Relaxed structures from a DFT study of a vacancy of C in C (Fd-3m)

They can include metastable forms and reference structures, such as a clean host or a free molecule. Learned potentials proposed many of the starting structures, and made any amorphous part.

A periodic cell (C255), relaxed in DD-r2SCAN (17.3% exact exchange):
255
Lattice="-7.0916 7.0916 7.0916 7.0916 -7.0916 7.0916 7.0916 7.0916 -7.0916" pbc="T T T"
C 7.093 5.318 -5.319
C 6.205 4.433 -4.433
C 9.748 4.43 -4.425
C 6.205 7.974 -4.436
C 5.318 8.858 -3.552
C 7.091 3.546 -3.546
C 10.637 3.543 -3.541
C 5.318 5.319 -3.547
C 3.544 7.091 -3.546
C 7.092 7.09 -3.548
C 6.204 2.661 -2.66
C 9.749 2.657 -2.656
C 4.431 4.433 -2.66
C 7.977 4.432 -2.658
C 2.659 6.206 -2.658
C 6.205 6.204 -2.66
C 4.431 7.976 -2.66
C 2.661 9.752 -2.658
C 3.545 1.777 -1.776
C 7.089 1.773 -1.772
C 10.635 1.77 -1.77
C 5.317 3.547 -1.773
C 8.863 3.545 -1.771
C 3.545 5.319 -1.773
C 7.09 5.319 -1.773
C 1.772 7.092 -1.771
C 5.318 7.09 -1.773
C 3.546 8.864 -1.772
C 1.779 10.64 -1.769
C 2.656 0.893 -0.889
C 6.201 0.889 -0.886
C 9.746 0.884 -0.884
C 13.296 0.885 -0.885
C 4.431 2.661 -0.887
C 7.976 2.66 -0.886
C 11.522 2.658 -0.885
C 2.658 4.433 -0.886
C 6.204 4.433 -0.886
C 9.75 4.432 -0.886
C 0.885 6.205 -0.886
C 4.431 6.205 -0.886
C 7.977 6.205 -0.886
C 2.659 7.977 -0.886
C 6.204 7.976 -0.887
C 0.889 9.753 -0.884
C 0.001 -0.001 0
C 10.634 -0.001 0.001
C 1.772 1.775 0
C 5.318 1.774 0
C 8.863 1.775 0.001
C 12.409 1.771 0
C -0.001 3.546 0
C 3.545 3.547 0
C 7.09 3.547 0.001
C 1.772 5.319 0
C 5.318 5.319 0
C -0.001 7.092 0.001
C 3.545 7.091 0.001
C 7.09 7.091 0
C 1.772 8.863 0.001
C 5.318 8.863 0
C 0.001 10.639 0.001
C 9.746 -0.887 0.887
C 0.889 0.884 0.885
C 4.435 0.889 0.887
C 7.979 0.894 0.889
C 11.522 0.885 0.886
C -0.887 2.658 0.886
C 2.659 2.66 0.886
C 6.204 2.661 0.888
C 9.75 2.66 0.887
C 0.885 4.432 0.886
C 4.431 4.433 0.887
C 7.977 4.433 0.887
C -0.888 6.205 0.886
C 2.658 6.205 0.887
C 6.204 6.205 0.887
C 0.885 7.977 0.887
C 4.431 7.976 0.888
C 2.656 9.744 0.889
C -0.887 9.752 0.886
C 0.889 11.524 0.887
C -0.886 13.296 0.886
C 6.254 -0.805 0.968
C 10.634 -1.772 1.772
C 1.779 -0.003 1.77
C 5.317 0.006 1.78
C 8.861 0.001 1.774
C 12.409 -0.002 1.771
C 0.001 1.77 1.771
C 3.546 1.773 1.773
C 7.09 1.777 1.776
C 10.636 1.773 1.773
C 1.772 3.545 1.772
C 5.318 3.547 1.774
C 8.864 3.547 1.774
C -0.001 5.318 1.773
C 3.545 5.318 1.773
C 7.09 5.319 1.773
C 1.771 7.091 1.774
C 5.317 7.09 1.774
C -0.001 8.865 1.773
C 3.545 8.86 1.776
C 1.774 10.637 1.774
C 6.201 -2.659 2.662
C 9.746 -2.658 2.658
C 0.889 -0.888 2.658
C 4.435 -0.887 2.662
C 7.979 -0.884 2.667
C 11.522 -0.887 2.659
C 2.661 0.885 2.659
C 6.204 0.9 2.673
C 9.75 0.887 2.66
C 0.887 2.657 2.657
C 4.431 2.661 2.661
C 7.978 2.662 2.662
C 11.523 2.658 2.658
C -0.888 4.432 2.658
C 2.659 4.432 2.659
C 6.205 4.433 2.661
C 0.884 6.205 2.659
C 4.431 6.204 2.661
C -0.888 7.979 2.658
C 2.657 7.975 2.662
C 6.204 7.976 2.661
C 4.431 9.738 2.673
C 0.885 9.75 2.66
C 7.089 -3.545 3.546
C 10.635 -3.544 3.544
C 1.772 -1.773 3.548
C 5.318 -1.773 3.548
C 8.863 -1.772 3.548
C 3.546 -0.001 3.546
C 1.773 1.771 3.545
C 8.864 1.774 3.548
C -3.545 3.547 3.546
C -0.001 3.543 3.542
C 3.544 3.546 3.546
C 7.092 3.548 3.549
C -1.774 5.319 3.545
C 1.771 5.318 3.544
C 5.318 5.319 3.548
C -0.003 7.091 3.546
C 3.543 7.09 3.549
C -1.774 8.871 3.54
C 1.771 8.863 3.548
C 7.09 0.003 3.55
C 5.318 1.779 3.553
C 5.317 8.858 3.553
C 6.204 -4.434 4.434
C 9.749 -4.43 4.431
C 4.431 -2.66 4.435
C 7.976 -2.659 4.433
C 2.659 -0.887 4.433
C 6.204 -0.886 4.435
C 0.886 0.884 4.431
C 4.431 0.888 4.434
C 7.978 0.888 4.435
C -0.888 2.646 4.419
C 2.658 2.659 4.432
C 6.205 2.664 4.437
C -2.657 4.432 4.431
C 0.887 4.43 4.426
C 4.43 4.433 4.434
C 7.98 4.434 4.435
C -0.891 6.205 4.43
C 2.655 6.204 4.435
C 6.205 6.205 4.434
C -2.66 7.991 4.419
C 0.883 7.977 4.434
C 4.43 7.974 4.437
C 7.091 -5.319 5.32
C 5.317 -3.547 5.32
C 8.863 -3.545 5.319
C 3.545 -1.773 5.32
C 7.09 -1.773 5.32
C 1.772 -0.001 5.319
C 5.318 0.001 5.32
C -0.001 1.769 5.316
C 3.544 1.773 5.32
C 7.092 1.776 5.321
C -1.774 3.54 5.313
C 1.77 3.545 5.318
C 5.318 3.548 5.321
C -3.531 5.32 5.323
C -0.017 5.317 5.323
C 3.542 5.318 5.32
C 7.093 5.319 5.32
C -5.318 7.093 5.318
C -1.774 7.098 5.313
C 1.764 7.089 5.322
C 5.317 7.089 5.321
C -0.838 4.351 6.125
C -2.71 6.286 6.125
C 7.977 -4.431 6.205
C 6.204 -2.66 6.206
C 4.431 -0.886 6.206
C 2.659 0.886 6.205
C 6.205 0.888 6.207
C -2.657 2.657 6.206
C 0.887 2.652 6.203
C 4.43 2.661 6.206
C -4.421 4.437 6.211
C 2.654 4.432 6.206
C 6.205 4.433 6.207
C -6.202 6.205 6.206
C 0.873 6.2 6.21
C 4.43 6.204 6.207
C 3.545 -3.546 7.092
C 1.772 -1.773 7.092
C 5.318 -1.773 7.092
C 3.545 0 7.092
C 1.771 1.771 7.092
C 5.318 1.774 7.092
C 3.542 3.547 7.092
C -3.531 3.55 7.094
C -0.017 3.55 7.09
C -5.312 5.319 7.092
C 1.763 5.319 7.092
C 5.318 5.319 7.092
C -3.531 7.087 7.09
C -0.017 7.087 7.094
C 4.431 -2.66 7.978
C 2.658 -0.886 7.978
C 0.884 0.886 7.978
C 4.43 0.888 7.978
C -0.891 2.657 7.978
C 2.655 2.661 7.977
C 0.873 4.437 7.974
C 4.43 4.433 7.977
C -4.421 6.2 7.974
C -2.71 4.351 8.06
C 5.318 -3.547 8.864
C 3.545 -1.773 8.864
C 1.771 0 8.864
C 5.317 0.001 8.864
C -0.003 1.773 8.864
C 3.543 1.776 8.863
C -1.774 3.54 8.871
C 1.764 3.549 8.862
C 5.317 3.548 8.863
C -3.531 5.317 8.861
C -0.017 5.32 8.861
C 4.431 -0.886 9.749
C 2.657 0.888 9.749
C 4.43 2.664 9.747
C 2.659 -2.659 9.751
C 0.885 -0.886 9.751
C 0.883 2.66 9.75
C 1.772 -1.772 10.636
C -0.001 -0.001 10.638
C 3.545 0.003 10.634
C 1.771 1.774 10.636
C 2.656 -0.884 11.517
C 0.885 0.887 11.524

A periodic cell (C255, charge -1, net moment 3 μB), relaxed in DD-r2SCAN (17.3% exact exchange):
255
Lattice="-7.0916 7.0916 7.0916 7.0916 -7.0916 7.0916 7.0916 7.0916 -7.0916" pbc="T T T"
C 6.204 6.206 -6.206
C 7.091 5.319 -5.319
C 5.318 7.092 -5.318
C 6.205 4.433 -4.432
C 4.431 6.205 -4.432
C 7.09 3.546 -3.545
C 5.318 5.319 -3.545
C 3.545 7.092 -3.545
C 9.749 2.661 -2.658
C 4.43 4.431 -2.66
C 7.976 4.433 -2.658
C 6.204 6.205 -2.658
C 4.432 7.977 -2.658
C 2.659 9.75 -2.658
C 10.635 1.774 -1.772
C 5.317 3.545 -1.774
C 8.863 3.546 -1.772
C 3.542 5.319 -1.775
C 7.091 5.319 -1.771
C 1.772 7.092 -1.773
C 5.318 7.091 -1.772
C 3.545 8.863 -1.772
C 1.77 10.631 -1.766
C 9.749 0.887 -0.885
C 0.884 2.662 -0.883
C 4.43 2.658 -0.887
C 7.975 2.656 -0.889
C 2.657 4.431 -0.887
C 6.203 4.431 -0.887
C 0.885 6.205 -0.886
C 4.428 6.204 -0.889
C 2.659 7.977 -0.885
C 0.887 9.748 -0.883
C 3.544 -0.001 0
C 7.09 0 0.001
C 10.634 0 0.003
C 1.771 1.772 0
C 5.317 1.772 0
C 8.863 1.774 0.001
C -0.001 3.548 0.003
C 3.544 3.545 0
C 7.092 3.54 -0.006
C 1.772 5.319 0.001
C 5.311 5.321 -0.006
C -0.001 7.092 0.001
C 3.546 7.091 0.001
C 1.772 8.862 0.003
C 0 10.638 0
C 2.658 -0.887 0.886
C 6.205 -0.887 0.888
C 9.749 -0.886 0.888
C 0.885 0.886 0.886
C 4.43 0.885 0.886
C 7.976 0.887 0.887
C 11.521 0.887 0.888
C -0.888 2.661 0.888
C 2.657 2.658 0.886
C 6.203 2.658 0.886
C 9.747 2.663 0.89
C 0.885 4.433 0.888
C 4.43 4.431 0.886
C 7.97 4.439 0.893
C -0.888 6.206 0.887
C 2.659 6.205 0.887
C 6.21 6.198 0.893
C 0.886 7.977 0.888
C 4.435 7.975 0.89
C 2.659 9.75 0.888
C -0.887 9.752 0.886
C 0.886 11.524 0.886
C 7.033 5.261 1.716
C 3.545 -1.773 1.773
C 7.091 -1.773 1.774
C 10.636 -1.773 1.773
C 1.771 -0.001 1.773
C 5.318 0 1.773
C 8.863 0 1.774
C -0.001 1.773 1.773
C 3.542 1.771 1.773
C 7.091 1.774 1.774
C 10.636 1.774 1.774
C -1.775 3.546 1.774
C 1.772 3.546 1.773
C 5.311 3.54 1.775
C 8.86 3.552 1.776
C -0.001 5.319 1.774
C 3.546 5.319 1.774
C 1.772 7.091 1.774
C 5.324 7.089 1.776
C -0.001 8.864 1.773
C 3.546 8.864 1.774
C -1.772 10.64 1.773
C 1.772 10.638 1.773
C 2.657 -2.658 2.66
C 6.204 -2.66 2.66
C 9.749 -2.66 2.659
C 0.885 -0.886 2.66
C 4.431 -0.886 2.66
C 7.977 -0.886 2.66
C -0.886 0.885 2.66
C 2.657 0.885 2.659
C 6.204 0.887 2.659
C 9.749 0.887 2.66
C -2.657 2.656 2.661
C 0.885 2.659 2.66
C 4.428 2.656 2.658
C 7.977 2.664 2.66
C -0.888 4.433 2.66
C 2.659 4.433 2.659
C 6.21 4.439 2.653
C 0.885 6.205 2.66
C 4.435 6.205 2.66
C -0.888 7.978 2.659
C 2.659 7.978 2.66
C -2.657 9.754 2.658
C 0.885 9.751 2.66
C 3.542 -3.544 3.546
C 7.091 -3.547 3.546
C 10.636 -3.547 3.546
C 1.771 -1.772 3.547
C 5.318 -1.773 3.546
C 8.863 -1.773 3.546
C -0.001 -0.001 3.547
C 3.545 0 3.546
C 7.091 0 3.546
C -1.772 1.771 3.546
C 1.772 1.773 3.546
C 5.318 1.774 3.546
C 8.863 1.774 3.546
C -3.541 3.54 3.544
C -0.001 3.546 3.546
C 3.546 3.546 3.546
C 7.094 3.552 3.543
C -1.775 5.319 3.546
C 1.772 5.319 3.546
C 5.324 5.322 3.543
C -0.001 7.091 3.546
C 3.546 7.091 3.546
C -1.775 8.864 3.546
C 1.772 8.864 3.546
C 6.203 -4.431 4.434
C 4.43 -2.658 4.434
C 7.976 -2.66 4.432
C 2.658 -0.886 4.434
C 6.205 -0.886 4.432
C 9.749 -0.887 4.432
C 0.886 0.886 4.434
C 4.432 0.887 4.432
C 7.977 0.887 4.432
C -0.887 2.658 4.434
C 2.659 2.661 4.432
C 6.207 2.663 4.43
C -2.66 4.431 4.434
C 0.886 4.433 4.432
C 4.435 4.435 4.43
C 7.984 4.439 4.426
C -0.888 6.205 4.432
C 2.659 6.206 4.432
C 6.21 6.212 4.426
C -2.664 7.975 4.43
C 0.885 7.977 4.432
C 4.43 7.979 4.434
C -0.888 9.75 4.432
C 7.092 -5.313 5.325
C 5.317 -3.545 5.32
C 8.863 -3.547 5.319
C 3.544 -1.772 5.32
C 7.09 -1.773 5.319
C 1.772 0 5.321
C 5.32 0 5.317
C 0 1.772 5.32
C 3.545 1.774 5.318
C 7.091 1.774 5.319
C -1.773 3.545 5.32
C 1.772 3.548 5.317
C 5.32 3.548 5.317
C -3.541 5.321 5.325
C -0.001 5.319 5.319
C 3.546 5.319 5.319
C 7.093 5.322 5.313
C -1.775 7.091 5.319
C 1.772 7.092 5.319
C 5.311 7.09 5.325
C -3.549 8.863 5.317
C -0.001 8.862 5.317
C 6.203 -6.204 6.207
C 4.43 -4.431 6.207
C 2.655 -2.656 6.209
C 6.203 -2.658 6.207
C 0.885 -0.886 6.21
C 4.434 -0.885 6.203
C -0.885 0.884 6.209
C 2.659 0.887 6.205
C 6.205 0.887 6.204
C -2.659 2.658 6.207
C 0.887 2.662 6.203
C 4.433 2.661 6.204
C -4.432 4.431 6.207
C -0.887 4.431 6.207
C 2.659 4.433 6.204
C 6.207 4.435 6.202
C -2.657 6.204 6.209
C 0.885 6.205 6.206
C 4.428 6.207 6.209
C -4.436 7.975 6.202
C -0.888 7.977 6.204
C 7.091 -7.092 7.091
C 5.317 -5.318 7.093
C 3.543 -3.544 7.094
C 1.769 -1.77 7.099
C 5.317 -1.772 7.093
C 0.002 -0.003 7.099
C 3.551 -0.002 7.086
C -1.772 1.771 7.094
C 1.77 1.779 7.086
C 5.319 1.774 7.091
C -3.546 3.545 7.093
C 0 3.545 7.093
C 3.545 3.547 7.091
C -5.32 5.319 7.091
C -1.772 5.319 7.094
C 1.772 5.319 7.092
C 5.318 5.319 7.091
C 4.427 -2.656 7.981
C 2.652 -0.88 7.985
C 0.892 0.88 7.985
C 4.432 0.887 7.978
C -0.885 2.656 7.981
C 2.659 2.66 7.978
C -2.659 4.431 7.98
C 0.886 4.431 7.979
C 4.432 4.433 7.978
C 1.829 0.057 8.808
C 3.538 -1.77 8.868
C 5.316 0 8.865
C 0.002 1.766 8.868
C 3.551 1.779 8.867
C -1.774 3.545 8.866
C 1.772 3.544 8.865
C 2.652 0.88 9.745
C 2.652 -2.653 9.758
C 4.427 -0.886 9.751
C -0.881 0.88 9.758
C -2.664 2.662 9.753
C 0.885 2.655 9.751
C 3.538 -0.003 10.635
C -1.78 1.779 10.636
C 1.769 1.766 10.635
C 1.829 -1.83 10.695
C -0.059 0.057 10.695
C 2.652 -0.893 11.518
C 0.878 0.88 11.518
C 2.655 2.656 11.521
C 1.769 -0.003 12.404
C 0.885 -0.886 13.293

A periodic cell (C255, charge +1, net moment 1 μB), relaxed in r2SCAN:
255
Lattice="-7.1201 7.1201 7.1201 7.1201 -7.1201 7.1201 7.1201 7.1201 -7.1201" pbc="T T T"
C 6.229 6.229 -6.23
C 7.118 5.339 -5.339
C 5.339 7.12 -5.34
C 6.227 4.449 -4.448
C 9.771 4.446 -4.432
C 4.449 6.231 -4.449
C 8.007 6.229 -4.448
C 7.116 3.559 -3.557
C 10.675 3.559 -3.554
C 5.338 5.34 -3.559
C 8.892 5.339 -3.552
C 3.56 7.121 -3.558
C 7.119 7.12 -3.56
C 6.227 2.669 -2.668
C 9.786 2.668 -2.665
C 8.004 4.449 -2.664
C 4.448 4.451 -2.67
C 2.67 6.233 -2.669
C 6.228 6.231 -2.669
C 4.451 8.013 -2.668
C 2.672 9.793 -2.666
C 3.558 1.78 -1.78
C 10.678 1.779 -1.778
C 5.338 3.56 -1.779
C 8.896 3.559 -1.777
C 3.559 5.34 -1.78
C 7.117 5.34 -1.777
C 1.78 7.121 -1.779
C 5.339 7.122 -1.779
C 3.562 8.906 -1.776
C 1.781 10.682 -1.777
C 6.225 0.889 -0.886
C 9.789 0.888 -0.889
C 13.348 0.89 -0.89
C 4.449 2.671 -0.89
C 8.007 2.669 -0.888
C 11.568 2.669 -0.889
C 9.788 4.449 -0.888
C 2.669 4.451 -0.89
C 6.228 4.45 -0.888
C 0.89 6.231 -0.889
C 4.449 6.232 -0.889
C 8.008 6.231 -0.889
C 2.671 8.013 -0.888
C 0.889 9.791 -0.888
C 10.679 0 0.001
C 14.239 0 0
C 1.779 1.779 0.002
C 5.339 1.778 0
C 8.899 1.779 -0.001
C -0.001 3.56 0
C 3.559 3.56 0
C 7.118 3.56 0.001
C 10.678 3.56 0
C 1.78 5.34 0
C 5.339 5.34 0
C 8.898 5.34 0.001
C -0.001 7.12 0
C 3.559 7.122 0.001
C 1.777 8.899 0.001
C -0.002 10.68 0.001
C 1.778 12.46 0.002
C 9.791 -0.89 0.89
C 0.889 0.888 0.89
C 4.453 0.889 0.887
C 8.018 0.897 0.901
C 11.57 0.89 0.891
C -0.891 2.669 0.89
C 2.671 2.669 0.888
C 6.229 2.671 0.891
C 9.79 2.671 0.893
C 0.89 4.449 0.889
C 4.45 4.45 0.889
C 8.009 4.451 0.891
C -0.891 6.229 0.89
C 2.67 6.231 0.89
C 6.229 6.232 0.89
C 0.887 8.009 0.892
C 4.449 8.012 0.891
C -0.892 9.789 0.891
C 2.659 9.784 0.898
C 0.886 11.569 0.892
C 6.302 -0.815 0.963
C 3.552 -1.785 1.788
C 10.679 -1.78 1.781
C 1.779 -0.002 1.78
C 5.332 -0.019 1.766
C 8.9 0 1.781
C 0 1.779 1.779
C 3.56 1.776 1.779
C 7.119 1.78 1.781
C 10.68 1.781 1.781
C -1.78 3.56 1.78
C 1.781 3.559 1.778
C 5.34 3.56 1.78
C 8.9 3.561 1.781
C 0 5.339 1.779
C 3.561 5.34 1.778
C 7.119 5.34 1.781
C 1.778 7.12 1.78
C 5.339 7.122 1.78
C -0.003 8.899 1.781
C 3.557 8.9 1.783
C -1.781 10.68 1.781
C 1.773 10.679 1.785
C 6.222 -2.668 2.67
C 9.788 -2.669 2.669
C 4.447 -0.897 2.674
C 8.016 -0.88 2.677
C -0.89 0.889 2.669
C 2.67 0.887 2.669
C 6.239 0.897 2.679
C 9.793 0.893 2.674
C -2.669 2.671 2.671
C 0.892 2.668 2.666
C 4.451 2.669 2.668
C 8.012 2.673 2.674
C -0.889 4.449 2.668
C 2.674 4.449 2.665
C 6.23 4.451 2.671
C 0.89 6.229 2.669
C 4.45 6.231 2.67
C -0.892 8.008 2.67
C 2.667 8.008 2.672
C 0.884 9.788 2.674
C 4.442 9.784 2.68
C 7.117 -3.558 3.558
C 10.678 -3.559 3.56
C 5.337 -1.78 3.561
C 8.898 -1.782 3.56
C 3.559 -0.002 3.56
C 7.119 0 3.561
C -1.781 1.779 3.558
C 1.781 1.779 3.559
C 5.337 1.779 3.56
C 8.9 1.781 3.562
C -3.559 3.562 3.563
C 0.003 3.559 3.555
C 3.561 3.559 3.558
C 7.12 3.561 3.561
C -1.779 5.34 3.559
C 1.786 5.339 3.553
C 5.339 5.34 3.56
C 8.9 5.338 3.561
C -0.002 7.118 3.561
C 3.559 7.12 3.561
C -1.779 8.899 3.561
C 1.777 8.899 3.562
C 5.338 8.899 3.563
C 6.227 -4.449 4.45
C 9.786 -4.447 4.447
C 8.007 -2.669 4.449
C 0.891 0.888 4.449
C -0.884 2.664 4.441
C 2.673 2.668 4.447
C 0.906 4.446 4.433
C 4.45 4.449 4.449
C -0.89 6.224 4.447
C 2.671 6.229 4.449
C 6.229 6.231 4.45
C -2.681 8.017 4.442
C 4.447 -2.671 4.453
C 2.668 -0.892 4.452
C 6.228 -0.89 4.452
C 4.45 0.888 4.45
C 8.012 0.893 4.454
C 6.231 2.671 4.451
C -2.664 4.453 4.451
C 8.01 4.451 4.452
C 0.888 8.007 4.452
C 4.448 8.009 4.452
C 7.118 -5.339 5.34
C 5.338 -3.56 5.341
C 8.898 -3.559 5.34
C 3.558 -1.781 5.342
C 7.119 -1.78 5.341
C 1.779 0 5.341
C 5.339 0 5.341
C 0.001 1.78 5.338
C 3.56 1.779 5.34
C 7.119 1.781 5.341
C -1.777 3.573 5.347
C 1.784 3.559 5.336
C 5.339 3.56 5.34
C 0.006 5.335 5.333
C 3.56 5.339 5.34
C 7.119 5.34 5.34
C 1.779 7.118 5.341
C 5.339 7.12 5.341
C -0.003 8.896 5.342
C -3.543 5.331 5.359
C -1.774 7.101 5.355
C -0.799 4.391 6.138
C 8.008 -4.449 6.228
C 6.229 -2.67 6.23
C 4.449 -0.891 6.231
C -0.891 0.892 6.23
C 2.671 0.889 6.229
C 6.229 0.89 6.231
C -2.664 2.68 6.237
C 0.899 2.664 6.223
C 4.45 2.669 6.23
C 2.672 4.449 6.229
C 6.229 4.45 6.231
C -4.451 4.453 6.238
C 0.892 6.224 6.229
C 4.449 6.229 6.23
C 8.007 6.23 6.231
C -2.744 6.305 6.157
C -4.46 8.017 6.22
C 5.339 -5.34 7.12
C 5.339 -1.78 7.12
C -0.002 0.002 7.12
C 3.559 0 7.121
C -1.781 1.785 7.121
C 1.781 1.779 7.12
C 5.339 1.78 7.12
C -3.555 3.573 7.125
C -0.008 3.573 7.116
C 3.56 3.56 7.12
C 1.78 5.34 7.119
C 5.339 5.34 7.12
C -3.546 7.101 7.128
C -0.016 7.101 7.113
C 4.449 -2.67 8.011
C 2.668 -0.889 8.01
C 0.887 0.893 8.009
C 4.449 0.89 8.01
C -0.898 2.68 8.004
C 2.668 2.671 8.009
C 4.449 4.45 8.01
C 0.889 4.453 8.003
C -4.455 6.223 8.012
C -2.764 4.39 8.103
C 3.559 -1.78 8.9
C 1.777 0.001 8.9
C 5.339 0 8.9
C -0.004 1.786 8.897
C 3.558 1.781 8.9
C -1.786 3.573 8.894
C 1.777 3.562 8.898
C -0.019 5.331 8.882
C 2.671 -2.669 9.792
C 0.888 -0.887 9.79
C 4.449 -0.89 9.789
C -0.893 0.893 9.789
C 2.666 0.893 9.787
C 0.886 2.673 9.787
C 4.446 2.671 9.79
C -0.002 0.001 10.679
C 3.559 0 10.679
C 1.777 1.781 10.679
C 2.662 -0.88 11.564
C 0.885 0.893 11.567
C 1.778 0 12.46
